Relaxed point defects in Ru4SeS7 (Pm)

Each is one defect in a periodic cell, named by the atoms that it adds and removes. Nearby atoms may have rearranged, and its site needn't be the most stable one. Unless it was free, the lattice is the bulk crystal's, which may come from another functional.

Ru in place of one Se atom (Ru25S42Se5, charge -2), loosely relaxed in r2SCAN:
72
Lattice="-4.6349 7.2033 -5.7206 -4.6349 -7.2033 -5.7206 -4.5654 0 11.3609" pbc="T T T"
Ru -8.341 0.001 -9.221
Ru -6.942 1.849 -8.553
Ru -6.935 -1.85 -8.549
S -10.13 0 -7.986
S -7.866 -1.819 -6.423
S -7.863 1.829 -6.42
Ru -9.259 -0.001 -5.774
Ru -4.671 -0.001 -5.762
S -6.026 -1.825 -5.057
S -6.025 1.817 -5.056
S -5.991 -5.421 -5.037
S -5.991 5.413 -5.04
S -8.314 -3.599 -3.559
Se -8.323 -0.002 -3.58
Se -3.719 0 -3.559
S -8.309 3.604 -3.563
S -3.695 -3.604 -3.53
S -3.696 3.609 -3.529
Ru -6.913 -5.365 -2.864
Ru -6.903 -1.833 -2.865
Ru -6.912 1.831 -2.868
Ru -6.912 5.359 -2.873
S -5.513 -3.608 -2.19
S -10.194 0 -2.209
S -5.586 0 -2.183
S -5.509 3.599 -2.194
S -7.828 -5.396 -0.729
S -7.84 -1.806 -0.719
S -3.221 -1.812 -0.698
S -7.841 1.813 -0.72
S -3.219 1.819 -0.696
S -7.836 5.401 -0.737
Ru -9.212 -3.604 -0.053
Ru -9.25 -0.001 -0.091
Ru -4.637 -0.001 -0.064
Ru -0.057 -0.001 -0.056
Ru -9.214 3.603 -0.053
Ru -4.611 -3.603 -0.023
Ru -4.611 3.603 -0.023
S -5.995 -5.415 0.632
S -10.625 -1.806 0.614
S -6.001 -1.81 0.637
S -10.623 1.793 0.617
S -5.999 1.802 0.639
S -5.992 5.406 0.63
S -8.273 -3.62 2.133
Se -8.323 0.001 2.126
Se -3.679 -0.001 2.144
S -8.271 3.627 2.128
Ru -6.876 -5.372 2.812
Ru -6.888 -1.834 2.819
Ru -6.896 1.838 2.819
Ru -6.87 5.378 2.813
S -10.07 -3.626 3.484
S -5.483 -3.611 3.497
S -10.223 -0.001 3.48
S -5.57 0.001 3.498
S -10.075 3.619 3.487
S -5.479 3.609 3.496
S -7.808 -5.401 4.977
S -7.821 -1.81 4.967
S -7.82 1.819 4.967
S -7.806 5.409 4.976
Ru -4.617 -0.001 5.612
Ru -9.178 -3.612 5.655
Ru -9.18 3.612 5.656
S -5.978 -1.81 6.325
S -5.973 1.802 6.329
Se -3.665 0 7.814
Ru -6.859 -1.828 8.507
Ru -6.863 1.829 8.504
S -5.544 -0.002 9.191

Ru in place of one Se atom (Ru25S42Se5, charge -4), loosely relaxed in r2SCAN:
72
Lattice="-4.6349 7.2033 -5.7206 -4.6349 -7.2033 -5.7206 -4.5654 0 11.3609" pbc="T T T"
S -10.076 0.002 -8.024
S -7.898 -1.755 -6.441
S -7.905 1.769 -6.443
Ru -9.276 -0.001 -5.767
Ru -4.679 -3.585 -5.695
Ru -4.65 0.001 -5.737
Ru -4.684 3.589 -5.696
S -6.027 -5.419 -4.998
S -6.022 -1.793 -5.023
S -6.014 1.79 -5.021
S -6.021 5.41 -4.999
S -3.689 -3.691 -3.556
S -8.3 -3.587 -3.559
S -8.298 3.588 -3.56
Se -8.341 0 -3.543
Se -3.729 0.001 -3.545
S -3.692 3.691 -3.548
Ru -6.935 -5.365 -2.86
Ru -2.334 -1.873 -2.865
Ru -6.878 -1.84 -2.854
Ru -6.881 1.838 -2.856
Ru -2.335 1.872 -2.864
Ru -6.936 5.364 -2.861
S -5.512 -3.632 -2.186
S -5.589 -0.002 -2.166
S -5.508 3.634 -2.19
S -10.33 0 -1.963
S -7.838 -5.401 -0.729
S -3.284 -1.86 -0.705
S -7.771 -1.832 -0.716
S -7.775 1.843 -0.715
S -3.279 1.866 -0.703
S -7.84 5.408 -0.728
Ru -0.323 -0.003 -0.18
Ru -4.636 0 -0.06
Ru -9.187 -3.611 -0.039
Ru -4.626 -3.64 -0.025
Ru -8.969 0.004 0.043
Ru -9.181 3.613 -0.042
Ru -4.623 3.64 -0.023
Ru -11.583 -0.004 0.128
S -5.995 -5.444 0.661
S -5.958 -1.84 0.664
S -5.953 1.834 0.665
S -5.989 5.431 0.664
S -10.347 1.761 0.849
S -10.355 -1.768 0.852
S -8.244 -3.606 2.117
Se -3.668 0.001 2.144
S -8.244 3.608 2.117
Se -8.18 0.003 2.212
Ru -6.951 -5.363 2.79
Ru -6.952 5.369 2.785
Ru -6.855 -1.859 2.854
Ru -11.389 -1.802 2.873
Ru -11.389 1.8 2.869
Ru -6.852 1.863 2.855
S -5.485 -3.663 3.522
S -10.159 -3.581 3.523
S -10.166 -0.001 3.542
S -5.542 -0.003 3.522
S -10.159 3.579 3.524
S -5.486 3.663 3.525
S -8.099 -5.447 4.83
S -8.107 5.456 4.827
S -7.824 -1.831 4.984
S -7.82 1.842 4.986
Ru -4.626 0 5.63
S -5.98 -1.831 6.338
S -5.979 1.822 6.339
Se -3.706 0.004 7.813
S -5.696 -0.002 9.149

Ru in place of one Se atom (Ru25S42Se5, charge +1, atomic moments summing to 1 μB), loosely relaxed in r2SCAN:
72
Lattice="-4.6349 7.2033 -5.7206 -4.6349 -7.2033 -5.7206 -4.5654 0 11.3609" pbc="T T T"
Ru -8.375 -0.006 -9.185
Ru -6.964 1.804 -8.594
S -10.202 0.033 -7.927
S -7.838 -1.82 -6.413
S -7.837 1.832 -6.409
Ru -9.248 0.003 -5.783
S -5.995 -5.394 -5.058
S -6.012 -1.819 -5.081
S -6.011 1.813 -5.081
S -5.99 5.374 -5.062
S -8.306 -3.595 -3.567
Se -8.307 0.008 -3.588
Se -3.701 -0.001 -3.569
S -8.309 3.61 -3.576
S -3.691 3.604 -3.554
S -3.697 -3.605 -3.546
Ru -6.907 -5.346 -2.882
Ru -6.895 -1.832 -2.891
Ru -6.896 1.858 -2.891
Ru -6.891 5.33 -2.897
S -5.488 -3.595 -2.198
S -10.177 0.003 -2.233
S -5.568 0.002 -2.204
S -5.468 3.593 -2.199
S -7.819 -5.387 -0.724
S -7.819 -1.804 -0.734
S -3.2 -1.801 -0.708
S -7.817 1.821 -0.733
S -3.192 1.807 -0.704
S -7.817 5.398 -0.733
Ru -9.199 -3.601 -0.062
Ru -13.798 -0.017 -0.072
Ru -9.237 -0.001 -0.113
Ru -4.621 0 -0.079
Ru -9.198 3.605 -0.061
Ru -4.584 -3.591 -0.028
Ru -4.579 3.596 -0.032
S -5.994 -5.396 0.624
S -10.607 -1.803 0.572
S -5.995 -1.804 0.618
S -10.609 1.797 0.578
S -5.988 1.802 0.619
S -5.984 5.39 0.619
S -8.271 -3.6 2.124
Se -8.301 0.001 2.099
Se -3.671 -0.003 2.13
S -8.265 3.606 2.118
Ru -11.52 -1.808 2.744
Ru -6.87 -5.371 2.806
Ru -6.872 -1.83 2.81
Ru -6.875 1.83 2.805
Ru -6.863 5.368 2.803
S -10.037 -3.619 3.468
S -5.466 -3.599 3.49
S -10.186 -0.001 3.454
S -5.543 -0.004 3.491
S -10.035 3.609 3.46
S -5.459 3.595 3.484
S -7.766 -5.388 4.978
S -7.795 -1.803 4.961
S -7.789 1.806 4.959
S -7.77 5.384 4.96
Ru -9.164 -3.607 5.638
Ru -9.223 -0.004 5.587
Ru -4.605 0.002 5.616
Ru -9.162 3.599 5.631
S -5.97 -1.811 6.312
S -5.966 1.806 6.313
Se -3.657 -0.002 7.829
Ru -6.843 -1.846 8.502
Ru -6.845 1.845 8.498
S -5.525 -0.003 9.188

Ru in place of one Se atom (Ru25S42Se5, charge -1, atomic moments summing to 1 μB), loosely relaxed in r2SCAN:
72
Lattice="-4.6349 7.2033 -5.7206 -4.6349 -7.2033 -5.7206 -4.5654 0 11.3609" pbc="T T T"
Ru -8.34 0 -9.178
Ru -6.945 1.841 -8.57
S -10.161 0.003 -7.95
S -7.863 -1.817 -6.411
S -7.862 1.828 -6.413
Ru -9.268 0 -5.763
S -6.029 -1.82 -5.061
S -6.029 1.812 -5.064
S -6.003 -5.415 -5.043
S -6 5.406 -5.042
S -8.314 -3.602 -3.562
Se -8.325 0.002 -3.575
Se -3.721 0.003 -3.563
S -8.306 3.603 -3.566
S -3.696 -3.605 -3.539
S -3.696 3.602 -3.54
Ru -6.916 -5.355 -2.873
Ru -6.911 -1.832 -2.867
Ru -6.908 1.832 -2.869
Ru -6.921 5.352 -2.88
S -5.51 -3.6 -2.197
S -10.191 -0.002 -2.208
S -5.584 -0.004 -2.187
S -5.506 3.6 -2.2
S -7.83 -5.388 -0.727
S -7.839 -1.809 -0.718
S -3.218 -1.807 -0.697
S -7.839 1.817 -0.72
S -3.216 1.814 -0.698
S -7.836 5.395 -0.731
Ru -9.248 -0.002 -0.09
Ru -4.638 0 -0.065
Ru -9.218 -3.605 -0.046
Ru -4.607 -3.596 -0.026
Ru -0.036 -0.004 -0.034
Ru -9.219 3.605 -0.047
Ru -4.606 3.598 -0.028
S -5.999 -5.406 0.632
S -10.62 -1.806 0.605
S -6.004 -1.809 0.636
S -10.62 1.794 0.606
S -6.002 1.803 0.634
S -5.995 5.399 0.633
S -8.274 -3.616 2.134
Se -8.316 0.001 2.122
Se -3.683 0.002 2.142
S -8.275 3.617 2.131
Ru -6.874 -5.376 2.815
Ru -11.51 -1.843 2.788
Ru -6.886 -1.835 2.823
Ru -6.887 1.837 2.819
Ru -6.875 5.376 2.817
S -10.057 -3.638 3.477
S -5.478 -3.608 3.499
S -10.214 -0.003 3.464
S -5.564 -0.001 3.501
S -10.06 3.636 3.478
S -5.477 3.608 3.499
S -7.802 -5.399 4.982
S -7.82 -1.812 4.969
S -7.818 1.819 4.967
S -7.803 5.405 4.982
Ru -9.238 -0.001 5.591
Ru -4.609 0 5.617
Ru -9.187 -3.612 5.651
Ru -9.189 3.61 5.651
S -5.98 -1.805 6.323
S -5.978 1.797 6.323
Se -3.665 0.001 7.822
Ru -6.863 -1.828 8.507
Ru -6.859 1.829 8.505
S -5.536 -0.003 9.198

Ru in place of one Se atom (Ru25S42Se5, charge -3, atomic moments summing to 0.8 μB), loosely relaxed in r2SCAN:
72
Lattice="-4.6349 7.2033 -5.7206 -4.6349 -7.2033 -5.7206 -4.5654 0 11.3609" pbc="T T T"
S -10.056 0.003 -8.045
S -7.891 -1.761 -6.432
S -7.896 1.774 -6.433
Ru -9.269 -0.002 -5.766
Ru -4.684 -3.58 -5.692
Ru -4.652 0 -5.728
Ru -4.687 3.581 -5.69
S -6.068 -5.388 -5.014
S -6.029 -1.79 -5.022
S -6.02 1.788 -5.022
S -6.066 5.38 -5.02
Se -8.334 0 -3.553
S -3.689 -3.684 -3.549
S -8.307 -3.583 -3.548
Se -3.724 0.001 -3.537
S -8.303 3.584 -3.549
S -3.691 3.685 -3.543
Ru -6.935 -5.363 -2.861
Ru -2.324 -1.869 -2.854
Ru -6.883 1.834 -2.852
Ru -2.325 1.868 -2.853
Ru -6.934 5.36 -2.865
Ru -6.885 -1.834 -2.846
S -5.506 -3.629 -2.186
S -5.583 -0.001 -2.162
S -5.499 3.629 -2.191
S -10.283 -0.001 -2.022
S -7.835 -5.401 -0.724
S -3.277 -1.852 -0.698
S -7.769 -1.838 -0.704
S -7.772 1.847 -0.706
S -3.269 1.859 -0.693
S -7.836 5.409 -0.727
Ru -0.324 -0.002 -0.162
Ru -4.631 0.001 -0.051
Ru -9.191 -3.612 -0.041
Ru -4.617 -3.632 -0.019
Ru -8.988 0.003 0.037
Ru -9.184 3.615 -0.045
Ru -4.616 3.633 -0.017
Ru -11.578 0.003 0.094
S -5.993 -5.44 0.652
S -5.961 -1.838 0.666
S -5.956 1.831 0.667
S -5.987 5.425 0.656
S -10.368 -1.774 0.84
S -10.356 1.768 0.838
S -8.252 -3.605 2.12
S -8.249 3.609 2.117
Se -8.191 0.002 2.211
Se -3.673 -0.001 2.158
Ru -6.95 -5.367 2.784
Ru -6.95 5.37 2.783
Ru -6.861 -1.859 2.854
Ru -11.388 -1.803 2.87
Ru -11.386 1.801 2.867
Ru -6.86 1.862 2.853
S -5.491 -3.663 3.522
S -10.152 -3.574 3.52
S -10.162 -0.002 3.545
S -5.547 -0.002 3.523
S -10.152 3.573 3.522
S -5.489 3.66 3.524
S -8.11 -5.443 4.83
S -8.118 5.454 4.825
S -7.822 -1.829 4.99
S -7.818 1.838 4.991
Ru -4.625 0 5.628
S -5.98 -1.829 6.34
S -5.979 1.82 6.341
Se -3.701 0.002 7.809
S -5.674 -0.002 9.157

Ru in place of one Se atom (Ru25S42Se5, charge -5, atomic moments summing to 0.8 μB), loosely relaxed in r2SCAN:
72
Lattice="-4.6349 7.2033 -5.7206 -4.6349 -7.2033 -5.7206 -4.5654 0 11.3609" pbc="T T T"
S -10.086 0 -8.024
S -7.909 1.755 -6.452
S -7.899 -1.745 -6.449
Ru -9.275 -0.001 -5.77
Ru -4.671 -3.586 -5.697
Ru -4.654 0.002 -5.741
Ru -4.68 3.592 -5.696
S -6.019 -5.419 -4.994
S -6.019 -1.795 -5.025
S -6.011 1.795 -5.022
S -6.011 5.412 -4.996
S -3.694 -3.693 -3.552
S -8.296 -3.58 -3.558
Se -3.732 0.002 -3.552
S -8.295 3.583 -3.56
Se -8.345 0.001 -3.538
S -3.697 3.7 -3.545
Ru -6.941 -5.366 -2.861
Ru -2.339 -1.872 -2.866
Ru -6.865 -1.841 -2.857
Ru -6.87 1.837 -2.859
Ru -2.341 1.876 -2.864
Ru -6.938 5.365 -2.861
S -5.514 -3.639 -2.181
S -5.59 -0.001 -2.169
S -5.51 3.634 -2.183
S -10.376 0.001 -1.911
S -7.84 -5.41 -0.73
S -3.295 -1.858 -0.715
S -7.771 -1.826 -0.725
S -7.775 1.834 -0.723
S -3.286 1.863 -0.707
S -7.846 5.412 -0.734
Ru -0.334 -0.002 -0.181
Ru -4.649 0 -0.059
Ru -9.166 -3.617 -0.039
Ru -4.615 -3.646 -0.025
Ru -8.954 0.001 0.025
Ru -9.162 3.616 -0.044
Ru -4.609 3.644 -0.023
Ru -11.62 -0.001 0.147
S -5.988 -5.446 0.665
S -5.955 -1.853 0.661
S -5.948 1.845 0.665
S -5.98 5.432 0.666
S -10.34 -1.773 0.853
S -10.328 1.765 0.857
S -8.239 -3.605 2.116
Se -3.666 -0.003 2.137
S -8.236 3.615 2.112
Se -8.178 0.001 2.2
Ru -6.95 -5.36 2.793
Ru -6.942 5.367 2.788
Ru -6.849 -1.858 2.851
Ru -11.39 -1.785 2.876
Ru -11.399 1.785 2.873
Ru -6.856 1.863 2.852
S -5.486 -3.666 3.529
S -10.168 -3.578 3.525
S -10.172 0.001 3.538
S -5.544 0.001 3.52
S -10.169 3.574 3.529
S -5.483 3.66 3.531
S -8.098 -5.446 4.836
S -8.11 5.457 4.828
S -7.824 -1.826 4.977
S -7.821 1.84 4.981
Ru -4.628 -0.002 5.628
S -5.976 -1.838 6.338
S -5.974 1.827 6.342
Se -3.7 0.002 7.813
S -5.713 0.001 9.152

Ru in place of one S atom (Ru25S41Se6, charge +2), loosely relaxed in r2SCAN:
72
Lattice="-4.6349 7.2033 -5.7206 -4.6349 -7.2033 -5.7206 -4.5654 0 11.3609" pbc="T T T"
Se -8.402 -0.015 -9.255
Ru -6.938 -1.827 -8.542
Ru -6.917 1.842 -8.53
S -10.25 0.001 -7.882
S -7.866 -1.803 -6.391
S -7.879 1.81 -6.373
Ru -9.301 -0.005 -5.767
Ru -4.634 -3.6 -5.695
Ru -4.691 0.01 -5.745
Ru -4.71 3.606 -5.75
S -6.049 -5.396 -5.043
S -6.048 -1.813 -5.046
S -6.076 1.786 -5.036
S -6.071 5.412 -5.033
Se -8.349 -0.01 -3.559
S -8.322 -3.597 -3.541
S -3.713 -3.598 -3.505
Se -3.764 0.022 -3.54
S -8.337 3.603 -3.539
S -3.702 3.603 -3.483
Ru -6.922 -5.363 -2.856
Ru -6.917 -1.834 -2.857
Ru -6.931 1.834 -2.855
Ru -6.926 5.377 -2.851
Ru -2.285 -1.843 -2.795
Ru -2.308 1.833 -2.823
S -5.509 -3.603 -2.169
S -10.215 -0.005 -2.201
S -5.609 0 -2.165
S -5.516 3.6 -2.178
S -7.843 -5.386 -0.698
S -7.842 -1.812 -0.7
S -3.245 -1.806 -0.651
S -7.852 1.807 -0.712
S -3.23 1.81 -0.668
S -7.86 5.4 -0.712
Ru -9.276 -0.014 -0.082
Ru -9.244 3.596 -0.074
Ru -9.226 -3.603 -0.027
Ru -4.618 -3.601 -0.004
Ru -4.661 0.002 -0.046
Ru -0.057 -0.006 -0.021
Ru -4.613 3.601 -0.007
S -10.635 -1.824 0.632
S -10.651 1.774 0.593
S -6.014 1.812 0.645
S -6.026 -5.403 0.653
S -6.024 -1.811 0.651
S -6.011 5.381 0.651
Se -8.312 0.007 2.122
S -8.296 3.599 2.075
S -8.309 -3.598 2.159
Se -3.711 0.011 2.161
Ru -6.905 -5.377 2.838
Ru -6.896 -1.827 2.843
Ru -6.87 1.839 2.842
Ru -6.873 5.366 2.85
Ru -10.058 3.603 3.41
S -10.098 -3.602 3.502
S -5.498 -3.603 3.5
S -10.17 0 3.496
S -5.577 0.004 3.517
S -5.467 3.599 3.524
S -7.831 -5.399 4.994
S -7.832 -1.796 4.993
S -7.826 1.806 4.987
S -7.832 5.409 4.991
Ru -4.643 0.009 5.642
S -6.016 -1.787 6.314
S -6.001 1.818 6.352
Se -3.68 -0.007 7.846
S -5.538 0.003 9.22

Ru in place of one S atom (Ru25S41Se6, charge +4), loosely relaxed in r2SCAN:
72
Lattice="-4.6349 7.2033 -5.7206 -4.6349 -7.2033 -5.7206 -4.5654 0 11.3609" pbc="T T T"
Se -8.355 -0.02 -9.257
Ru -6.918 1.829 -8.523
S -10.236 -0.041 -7.895
S -7.825 -1.786 -6.381
S -7.869 1.827 -6.394
Ru -9.276 0.004 -5.777
Ru -4.727 0.01 -5.806
Ru -4.638 -3.595 -5.714
S -6.027 -5.415 -5.059
S -6.048 -1.82 -5.051
S -6.051 1.87 -5.071
S -6.034 5.344 -5.078
Se -8.31 0.05 -3.569
S -8.437 3.613 -3.619
S -3.686 3.578 -3.571
S -8.299 -3.605 -3.548
S -3.76 -3.58 -3.545
Se -3.713 0.015 -3.534
Ru -6.911 -5.403 -2.873
Ru -6.905 -1.797 -2.87
Ru -6.918 2.053 -2.874
Ru -6.904 5.161 -2.868
Ru -2.307 -1.853 -2.837
S -5.515 -3.606 -2.203
S -10.202 0.02 -2.219
S -5.603 0.043 -2.181
S -5.374 3.603 -2.136
S -7.83 -5.405 -0.712
S -7.838 -1.803 -0.726
S -3.224 -1.821 -0.695
S -3.18 1.802 -0.675
S -7.839 1.871 -0.712
S -7.829 5.35 -0.696
Ru -9.217 -3.612 -0.057
Ru -9.255 0.007 -0.133
Ru -4.636 0 -0.063
Ru -4.633 -3.599 -0.025
Ru -0.029 -0.013 -0.023
Ru -9.236 3.609 -0.041
Ru -4.569 3.602 -0.018
S -6.039 -5.41 0.629
S -10.614 -1.825 0.576
S -6.034 -1.802 0.616
S -10.646 1.816 0.583
S -5.978 1.817 0.638
S -5.994 5.38 0.647
S -8.303 -3.6 2.127
Se -8.252 0.016 2.062
Se -3.669 -0.049 2.148
S -8.294 3.608 2.133
Ru -6.9 -5.365 2.833
Ru -11.45 -1.82 2.823
Ru -6.874 -1.849 2.826
Ru -6.845 1.871 2.817
Ru -6.857 5.358 2.826
Ru -10.127 0.017 3.393
S -10.058 -3.605 3.473
S -5.526 -3.605 3.526
S -5.544 -0.017 3.513
S -10.063 3.599 3.467
S -5.451 3.601 3.505
S -7.826 -5.393 4.99
S -7.819 -1.815 4.976
S -7.787 1.826 4.973
S -7.792 5.393 4.981
Ru -4.612 -0.013 5.628
Ru -9.183 3.594 5.632
S -6.008 -1.796 6.331
S -5.972 1.784 6.328
Se -3.677 -0.014 7.847
Ru -6.847 1.84 8.515
S -5.532 -0.015 9.211

Ru in place of one S atom (Ru25S41Se6, charge -2), loosely relaxed in r2SCAN:
72
Lattice="-4.6349 7.2033 -5.7206 -4.6349 -7.2033 -5.7206 -4.5654 0 11.3609" pbc="T T T"
Se -8.338 0.01 -9.273
S -10.213 0.002 -7.902
S -7.866 -1.81 -6.415
Ru -7.819 1.808 -6.34
Ru -9.3 -0.05 -5.776
S -6.015 -5.397 -5.059
S -6.008 -1.816 -5.056
S -6.039 1.807 -5.073
S -6.006 5.391 -5.051
S -8.304 -3.596 -3.558
Se -8.321 -0.007 -3.587
S -8.306 3.615 -3.564
S -3.686 -3.604 -3.536
Se -3.713 0.004 -3.55
S -3.688 3.603 -3.534
Ru -6.907 -5.367 -2.877
Ru -6.9 -1.832 -2.874
Ru -6.899 5.371 -2.87
Ru -6.911 1.831 -2.836
S -5.486 -3.608 -2.186
S -10.202 -0.008 -2.222
S -5.589 0.007 -2.178
S -5.508 3.59 -2.182
S -7.822 -5.387 -0.718
S -7.847 -1.781 -0.723
S -3.226 -1.798 -0.688
S -7.851 1.817 -0.727
S -3.22 1.816 -0.693
S -7.85 5.38 -0.724
Ru -9.21 -3.596 -0.05
Ru -9.265 0.008 -0.107
Ru -4.642 0.014 -0.058
Ru -9.219 3.597 -0.063
Ru -4.609 -3.556 0.004
Ru -4.607 3.59 -0.015
S -5.954 -5.399 0.624
S -10.61 -1.801 0.609
S -6.03 -1.78 0.642
S -10.597 1.813 0.586
S -6.007 1.805 0.642
S -6.024 5.363 0.645
S -8.277 -3.592 2.122
Se -8.318 0.004 2.113
Se -3.687 0.001 2.144
S -8.292 3.605 2.135
Ru -11.447 1.841 2.725
Ru -6.889 -5.366 2.794
Ru -11.492 -1.836 2.799
Ru -6.891 -1.816 2.821
Ru -6.887 1.837 2.825
Ru -6.893 5.366 2.829
S -10.085 -3.601 3.474
S -5.477 -3.596 3.493
S -10.189 0.024 3.495
S -5.566 0.006 3.509
S -10.105 3.584 3.485
S -5.482 3.601 3.506
S -7.812 -5.388 4.94
S -7.802 -1.813 4.97
S -7.814 1.812 4.98
S -7.816 5.401 4.976
Ru -9.189 -3.604 5.64
Ru -9.206 -0.011 5.611
Ru -4.616 -0.002 5.626
Ru -9.158 3.611 5.663
S -5.981 -1.82 6.327
S -5.967 1.807 6.332
Se -3.661 -0.003 7.826
Ru -6.857 -1.826 8.519
Ru -6.855 1.835 8.516
S -5.535 0 9.202
Ru -4.592 0.001 11.321

Ru in place of one S atom (Ru25S41Se6, charge -4), loosely relaxed in r2SCAN:
72
Lattice="-4.6349 7.2033 -5.7206 -4.6349 -7.2033 -5.7206 -4.5654 0 11.3609" pbc="T T T"
Se -8.306 0.007 -9.31
Ru -7.06 1.875 -8.656
S -10.24 -0.009 -7.896
S -8.128 1.852 -6.655
S -7.856 -1.783 -6.413
Ru -6.909 3.608 -5.88
Ru -9.312 -0.007 -5.791
S -6.019 -5.428 -5.07
S -6.018 -1.784 -5.067
S -5.733 1.859 -4.888
S -5.726 5.337 -4.883
S -8.136 3.601 -3.813
S -8.319 -3.601 -3.574
S -3.722 -3.602 -3.62
Se -3.673 0.001 -3.588
Se -8.315 0.078 -3.602
S -3.508 3.603 -3.466
Ru -6.942 -5.396 -2.907
Ru -2.429 -1.866 -2.936
Ru -6.944 -1.807 -2.903
Ru -6.826 1.827 -2.819
Ru -6.828 5.372 -2.812
S -5.657 -3.602 -2.278
S -10.202 0.018 -2.217
S -5.607 0.004 -2.175
S -5.465 3.599 -2.14
S -3.49 -1.846 -0.935
S -7.889 -5.43 -0.75
S -7.886 -1.767 -0.748
S -3.22 1.793 -0.692
S -7.846 1.861 -0.743
S -7.851 5.359 -0.744
Ru -4.885 -3.606 -0.194
Ru -9.214 -3.602 -0.055
Ru -9.237 0.044 -0.093
Ru -4.672 0.006 -0.072
Ru -9.213 3.604 -0.084
Ru -4.589 3.602 -0.012
S -6.063 -5.423 0.627
S -10.553 -1.754 0.625
S -6.069 -1.791 0.628
S -10.579 1.853 0.629
S -5.989 1.815 0.654
S -5.988 5.382 0.655
S -8.289 -3.601 2.11
Se -3.679 -0.075 2.118
Se -8.302 0.044 2.11
S -8.367 3.599 2.204
Ru -6.922 -5.376 2.799
Ru -11.452 -1.793 2.828
Ru -6.927 -1.824 2.801
Ru -6.836 1.83 2.81
Ru -6.839 5.374 2.814
S -10.074 -3.601 3.469
S -5.516 -3.601 3.486
S -5.565 -0.021 3.504
S -10.186 0.102 3.503
S -5.489 3.601 3.499
S -7.833 -5.383 4.931
S -7.829 -1.817 4.934
S -7.798 1.841 4.929
S -7.806 5.372 4.933
Ru -9.18 -7.198 5.585
Ru -9.212 -3.602 5.621
Ru -9.184 -0.008 5.587
Ru -4.605 -0.043 5.627
Ru -8.882 3.604 5.854
S -5.92 1.751 6.344
S -5.953 -1.865 6.351
Se -3.67 -0.044 7.834
Ru -6.815 1.798 8.544
S -5.55 -0.106 9.216

Ru in place of one S atom (Ru25S41Se6, charge +1, atomic moments summing to 1 μB), loosely relaxed in r2SCAN:
72
Lattice="-4.6349 7.2033 -5.7206 -4.6349 -7.2033 -5.7206 -4.5654 0 11.3609" pbc="T T T"
Se -8.4 -0.031 -9.256
Ru -6.944 -1.834 -8.539
Ru -6.936 1.829 -8.547
S -10.25 -0.009 -7.885
S -7.866 -1.811 -6.387
S -7.879 1.816 -6.385
Ru -9.293 -0.006 -5.771
Ru -4.637 -3.599 -5.695
Ru -4.686 0.013 -5.748
Ru -4.677 3.608 -5.703
S -6.042 -5.401 -5.04
S -6.041 -1.807 -5.04
S -6.069 1.794 -5.042
S -6.066 5.406 -5.037
Se -8.348 -0.004 -3.56
S -8.334 3.599 -3.551
S -8.314 -3.601 -3.546
S -3.7 -3.6 -3.505
Se -3.762 0.037 -3.539
S -3.71 3.6 -3.482
Ru -6.918 -5.367 -2.855
Ru -6.922 -1.831 -2.855
Ru -6.935 1.836 -2.853
Ru -2.304 -1.828 -2.81
Ru -2.307 1.837 -2.82
Ru -6.94 5.374 -2.848
S -5.508 -3.601 -2.178
S -10.219 -0.009 -2.197
S -5.61 0.004 -2.168
S -5.52 3.602 -2.173
S -7.844 -5.384 -0.7
S -7.843 -1.814 -0.698
S -3.244 -1.81 -0.661
S -7.855 1.814 -0.713
S -3.231 1.819 -0.668
S -7.863 5.395 -0.71
Ru -9.268 -0.01 -0.079
Ru -4.654 0.003 -0.051
Ru -9.249 3.599 -0.082
Ru -9.229 -3.603 -0.026
Ru -4.627 -3.601 -0.009
Ru -0.052 -0.008 -0.025
Ru -4.626 3.601 -0.002
S -10.631 -1.817 0.635
S -10.651 1.774 0.593
S -6.022 -5.408 0.65
S -6.021 -1.805 0.651
S -6.014 1.808 0.65
S -6.011 5.385 0.66
Se -8.311 0.014 2.132
S -8.314 3.594 2.072
S -8.304 -3.602 2.155
Se -3.712 0.009 2.159
Ru -6.899 -5.375 2.835
Ru -6.901 -1.83 2.838
Ru -6.865 1.848 2.847
Ru -6.87 5.359 2.857
Ru -10.066 3.604 3.409
S -10.096 -3.601 3.5
S -5.497 -3.602 3.495
S -10.182 -0.003 3.495
S -5.581 0.004 3.52
S -5.462 3.602 3.524
S -7.831 -5.396 4.991
S -7.832 -1.798 4.991
S -7.827 1.824 4.992
S -7.832 5.394 4.998
Ru -4.635 0.007 5.645
S -6.015 -1.785 6.316
S -5.998 1.81 6.353
Se -3.678 -0.01 7.855
S -5.547 0.002 9.22
